Relaxed surfaces of TmBiPd6 (Fm-3m)

Miller indices refer to the conventional cell with roughly a = 8.2 Å. A slab's termination, or an adsorbate's site, needn't be the most stable one. Unless it was free, the lattice is the bulk crystal's, which may come from another functional.

A (111) slab (3 Bi, 18 Pd and 3 Tm atoms), relaxed in r2SCAN with the first 8 atoms held:
24
Lattice="5.7555 0 0 -2.8777 4.9844 0 0 0 27.0483" pbc="T T F"
Pd 0 1.661 12.349
Bi 2.878 1.661 12.349
Pd -1.439 4.154 12.349
Pd 1.439 4.154 12.349
Pd 1.439 0.831 14.699
Pd 4.317 0.831 14.699
Tm 0 3.323 14.699
Pd 2.878 3.323 14.699
Bi 0 3.323 7.596
Pd 1.445 0.834 7.729
Pd 4.311 0.834 7.729
Pd 2.878 3.316 7.729
Tm 0 0 9.969
Pd -1.429 2.498 9.993
Pd 1.429 2.498 9.993
Pd 0 4.973 9.993
Pd 2.878 0.013 17.036
Pd 1.45 2.486 17.036
Pd 4.305 2.486 17.036
Bi 0 0 17.131
Pd 0 1.682 19.37
Tm 2.878 1.661 19.409
Pd -1.421 4.144 19.37
Pd 1.421 4.144 19.37

A (331) slab (6 Bi, 36 Pd and 6 Tm atoms), relaxed in r2SCAN with the first 16 atoms held:
48
Lattice="5.7555 0 0 2.8777 12.5438 0 0 0 25.5703" pbc="T T F"
Pd 2.878 5.282 11.385
Bi 5.755 5.282 11.385
Pd 4.317 11.553 11.385
Pd 7.194 11.553 11.385
Pd 2.878 1.32 12.318
Tm 5.755 1.32 12.318
Pd 4.317 7.592 12.318
Pd 7.194 7.592 12.318
Pd 1.439 3.631 13.252
Pd 4.317 3.631 13.252
Bi 2.878 9.903 13.252
Pd 5.755 9.903 13.252
Tm 2.878 5.942 14.186
Pd 5.755 5.942 14.186
Pd 4.317 12.214 14.186
Pd 7.194 12.214 14.186
Bi 2.878 8.65 7.74
Pd 1.394 2.451 7.792
Pd 4.361 2.451 7.792
Pd 5.755 8.593 7.816
Tm 2.878 4.597 8.571
Pd 5.755 4.668 8.665
Pd 4.309 10.893 8.659
Pd 7.202 10.893 8.659
Bi 2.878 0.68 9.352
Pd 5.755 0.635 9.545
Pd 4.295 6.914 9.483
Pd 7.216 6.914 9.483
Tm 5.755 9.262 10.445
Pd 1.456 2.948 10.493
Pd 4.299 2.948 10.493
Pd 2.878 9.236 10.47
Bi 2.878 1.954 15.118
Pd 5.755 2.009 15.103
Pd 4.329 8.253 15.082
Pd 7.182 8.253 15.082
Pd 1.405 4.315 16.1
Pd 4.35 4.315 16.1
Pd 2.878 10.601 16.088
Tm 5.755 10.57 16.159
Pd 2.878 6.575 16.88
Pd 1.403 0.331 16.962
Pd 4.352 0.331 16.962
Bi 5.755 6.644 17.01
Pd 2.878 2.591 17.768
Tm 5.755 2.564 17.771
Pd 4.276 8.904 17.752
Pd 7.235 8.904 17.752

A (100) slab (3 Bi, 18 Pd and 3 Tm atoms), relaxed in r2SCAN with the first 8 atoms held:
24
Lattice="5.7555 0 0 0 5.7555 0 0 0 25.4743" pbc="T T F"
Pd 1.439 1.439 11.72
Pd 4.317 1.439 11.72
Pd 1.439 4.317 11.72
Pd 4.317 4.317 11.72
Bi 0 0 13.755
Pd 2.878 0 13.755
Pd 0 2.878 13.755
Tm 2.878 2.878 13.755
Pd 1.41 1.41 7.724
Pd 4.346 1.41 7.724
Pd 1.41 4.346 7.724
Pd 4.346 4.346 7.724
Tm 0 0 9.635
Bi 2.878 2.878 9.567
Pd 2.878 0 9.718
Pd 0 2.878 9.718
Pd 1.452 1.452 15.812
Pd 4.303 1.452 15.812
Pd 1.452 4.303 15.812
Pd 4.303 4.303 15.812
Tm 0 0 17.734
Pd 2.878 0 17.717
Pd 0 2.878 17.717
Bi 2.878 2.878 18.091

A (110) slab (4 Bi, 24 Pd and 4 Tm atoms), relaxed in r2SCAN:
32
Lattice="5.7555 0 0 0 8.1395 0 0 0 26.8109" pbc="T T F"
Pd 1.403 2.094 7.844
Pd 4.352 2.094 7.844
Bi 2.878 0.035 9.059
Tm 2.878 4.036 9.072
Pd 0 4.063 9.172
Pd 0 8.123 9.188
Pd 1.466 6.101 10.469
Pd 4.289 6.101 10.469
Pd 1.454 2.011 10.59
Pd 4.302 2.011 10.59
Bi 0 4.133 11.96
Pd 2.878 4.067 11.956
Tm 0 8.106 11.964
Pd 2.878 8.09 11.957
Pd 1.43 2.027 13.406
Pd 4.325 2.027 13.406
Pd 1.448 6.097 13.405
Pd 4.308 6.097 13.405
Tm 2.878 4.036 14.847
Bi 2.878 0.063 14.851
Pd 0 4.02 14.854
Pd 0 8.137 14.855
Pd 1.424 6.08 16.221
Pd 4.332 6.08 16.221
Pd 1.412 2.031 16.342
Pd 4.344 2.031 16.342
Pd 2.878 4.053 17.623
Pd 2.878 8.132 17.639
Tm 0 8.105 17.739
Bi 0 4.104 17.752
Pd 1.474 6.163 18.967
Pd 4.281 6.163 18.967
